Relaxed surfaces of OsRu7Zr8Te8 (F-43m)

Miller indices refer to the conventional cell with roughly a = 12.6 Å. A slab's termination, or an adsorbate's site, needn't be the most stable one. Unless it was free, the lattice is the bulk crystal's, which may come from another functional.

A (110) slab (2 Os, 14 Ru, 16 Te and 16 Zr atoms), relaxed in RPBE with the first 24 atoms held:
48
Lattice="8.9935 0 0 0 12.7187 0 0 0 21.7507" pbc="T T F"
Te 0 1.449 6.081
Te 4.497 1.449 6.076
Te 0 7.805 6.076
Te 4.497 7.805 6.075
Zr 0 4.688 6.388
Zr 4.497 4.69 6.388
Zr 0 11.044 6.375
Zr 4.497 11.044 6.386
Ru 2.247 3.181 6.45
Ru 6.747 3.181 6.45
Ru 2.253 9.533 6.456
Ru 6.741 9.533 6.456
Os 0 0 8.504
Zr 2.253 1.593 8.504
Zr 6.74 1.593 8.504
Te 2.249 4.769 8.504
Te 6.745 4.769 8.504
Ru 0 6.359 8.504
Ru 4.497 6.367 8.504
Zr 2.248 7.949 8.504
Zr 6.746 7.949 8.504
Te 2.253 11.126 8.504
Te 6.741 11.126 8.504
Ru 4.497 12.711 8.504
Te 0 1.657 10.721
Te 4.497 1.652 10.714
Te 0 8.014 10.721
Te 4.497 8.023 10.712
Ru 2.245 3.152 10.777
Ru 6.749 3.152 10.777
Zr 0 4.836 10.814
Zr 4.497 4.828 10.795
Ru 2.255 9.514 10.765
Ru 6.739 9.514 10.765
Zr 0 11.192 10.817
Zr 4.497 11.195 10.812
Ru 0 0.057 12.801
Ru 4.497 0.052 12.797
Ru 0 6.395 12.796
Os 4.497 6.405 12.795
Zr 2.25 1.546 12.872
Zr 6.743 1.546 12.872
Zr 2.249 7.91 12.879
Zr 6.744 7.91 12.879
Te 2.253 4.66 13.198
Te 6.74 4.66 13.198
Te 2.248 11.026 13.183
Te 6.745 11.026 13.183

A (110) slab with C added as an adsorbate (1 C, 2 Os, 14 Ru, 16 Te and 16 Zr atoms), relaxed in RPBE with the first 24 atoms held:
49
Lattice="8.9935 0 0 0 12.7187 0 0 0 21.7507" pbc="T T F"
Te 0 1.449 6.081
Te 4.497 1.449 6.076
Te 0 7.805 6.076
Te 4.497 7.805 6.075
Zr 0 4.688 6.388
Zr 4.497 4.69 6.388
Zr 0 11.044 6.375
Zr 4.497 11.044 6.386
Ru 2.247 3.181 6.45
Ru 6.747 3.181 6.45
Ru 2.253 9.533 6.456
Ru 6.741 9.533 6.456
Os 0 0 8.504
Zr 2.253 1.593 8.504
Zr 6.74 1.593 8.504
Te 2.249 4.769 8.504
Te 6.745 4.769 8.504
Ru 0 6.359 8.504
Ru 4.497 6.367 8.504
Zr 2.248 7.949 8.504
Zr 6.746 7.949 8.504
Te 2.253 11.126 8.504
Te 6.741 11.126 8.504
Ru 4.497 12.711 8.504
Te 0.004 1.693 10.702
Te 4.496 1.657 10.696
Zr 4.501 4.799 10.749
Te 8.986 8.025 10.725
Ru 2.261 3.182 10.758
Ru 6.734 3.183 10.759
Zr 0.002 4.87 10.811
Te 4.504 7.965 10.758
Ru 2.259 9.508 10.778
Ru 6.718 9.545 10.777
Zr 4.494 11.185 10.816
Zr 8.992 11.21 10.817
Ru 0.014 0.124 12.783
Ru 4.495 0.089 12.781
Ru 0.027 6.446 12.83
Zr 2.271 1.594 12.872
Zr 6.735 1.594 12.865
Zr 2.182 8.021 12.958
Zr 6.848 8.092 13.048
Te 2.301 4.728 13.115
Te 6.69 4.704 13.095
Os 4.485 6.565 13.105
Te 2.235 11.097 13.164
Te 6.775 11.136 13.157
C 5.168 7.634 14.379

A (110) slab with C added as an adsorbate (1 C, 2 Os, 14 Ru, 16 Te and 16 Zr atoms), relaxed in RPBE with the first 24 atoms held:
49
Lattice="8.9935 0 0 0 12.7187 0 0 0 21.7507" pbc="T T F"
Te 2.251 4.619 6.054
Te 6.743 4.619 6.054
Te 2.248 10.985 6.071
Te 6.745 10.985 6.071
Ru 0 0.002 6.445
Zr 2.249 1.501 6.38
Zr 6.744 1.501 6.38
Os 4.497 6.346 6.45
Zr 2.247 7.864 6.374
Zr 6.747 7.864 6.374
Ru 4.497 12.714 6.449
Ru 0 6.341 6.451
Te 0 1.593 8.494
Te 4.497 1.59 8.499
Ru 2.243 3.18 8.493
Ru 6.751 3.18 8.493
Zr 0 4.77 8.499
Zr 4.497 4.766 8.503
Te 0 7.95 8.498
Te 4.497 7.952 8.503
Ru 2.254 9.539 8.504
Ru 6.74 9.539 8.504
Zr 0 11.125 8.493
Zr 4.497 11.129 8.498
Os 8.979 0.004 10.748
Te 2.251 4.844 10.716
Te 2.25 11.219 10.693
Te 6.741 11.189 10.695
Zr 6.735 1.622 10.752
Zr 2.251 1.688 10.802
Te 6.739 4.787 10.755
Ru 8.986 6.33 10.781
Ru 4.516 6.367 10.772
Zr 2.25 8.032 10.804
Zr 6.746 8.008 10.809
Ru 4.509 12.711 10.752
Ru 2.211 3.279 12.83
Ru 2.242 9.649 12.773
Ru 6.739 9.624 12.778
Zr 4.504 11.133 12.863
Zr 8.972 11.13 12.883
Zr 0.071 4.846 12.951
Zr 4.402 4.903 13.022
Te 4.541 1.537 13.089
Te 8.956 1.548 13.108
Ru 6.784 3.378 13.086
Te 0.012 7.918 13.161
Te 4.47 7.947 13.155
C 6.112 4.482 14.306

A (110) slab with C added as an adsorbate (1 C, 2 Os, 14 Ru, 16 Te and 16 Zr atoms), relaxed in RPBE with the first 24 atoms held:
49
Lattice="8.9935 0 0 0 12.7187 0 0 0 21.7507" pbc="T T F"
Te 0 1.449 6.081
Te 4.497 1.449 6.076
Te 0 7.805 6.076
Te 4.497 7.805 6.075
Zr 0 4.688 6.388
Zr 4.497 4.69 6.388
Zr 0 11.044 6.375
Zr 4.497 11.044 6.386
Ru 2.247 3.181 6.45
Ru 6.747 3.181 6.45
Ru 2.253 9.533 6.456
Ru 6.741 9.533 6.456
Os 0 0 8.504
Zr 2.253 1.593 8.504
Zr 6.74 1.593 8.504
Te 2.249 4.769 8.504
Te 6.745 4.769 8.504
Ru 0 6.359 8.504
Ru 4.497 6.367 8.504
Zr 2.248 7.949 8.504
Zr 6.746 7.949 8.504
Te 2.253 11.126 8.504
Te 6.741 11.126 8.504
Ru 4.497 12.711 8.504
Te 0.003 1.667 10.729
Te 4.497 8.025 10.692
Te 8.991 8.045 10.702
Ru 2.268 9.541 10.75
Ru 6.725 9.539 10.745
Te 4.491 1.602 10.762
Ru 6.741 3.147 10.791
Ru 2.263 3.181 10.782
Zr 4.497 4.82 10.801
Zr 0.002 4.854 10.813
Zr 4.493 11.157 10.76
Zr 8.992 11.22 10.815
Ru 8.958 0.101 12.837
Os 4.494 6.445 12.781
Ru 8.982 6.459 12.777
Zr 2.256 7.956 12.877
Zr 6.724 7.955 12.88
Zr 2.157 1.716 13.03
Zr 6.813 1.661 12.961
Ru 4.531 0.191 13.095
Te 2.293 11.076 13.094
Te 6.709 11.081 13.111
Te 6.752 4.737 13.18
Te 2.225 4.764 13.173
C 3.875 1.309 14.311
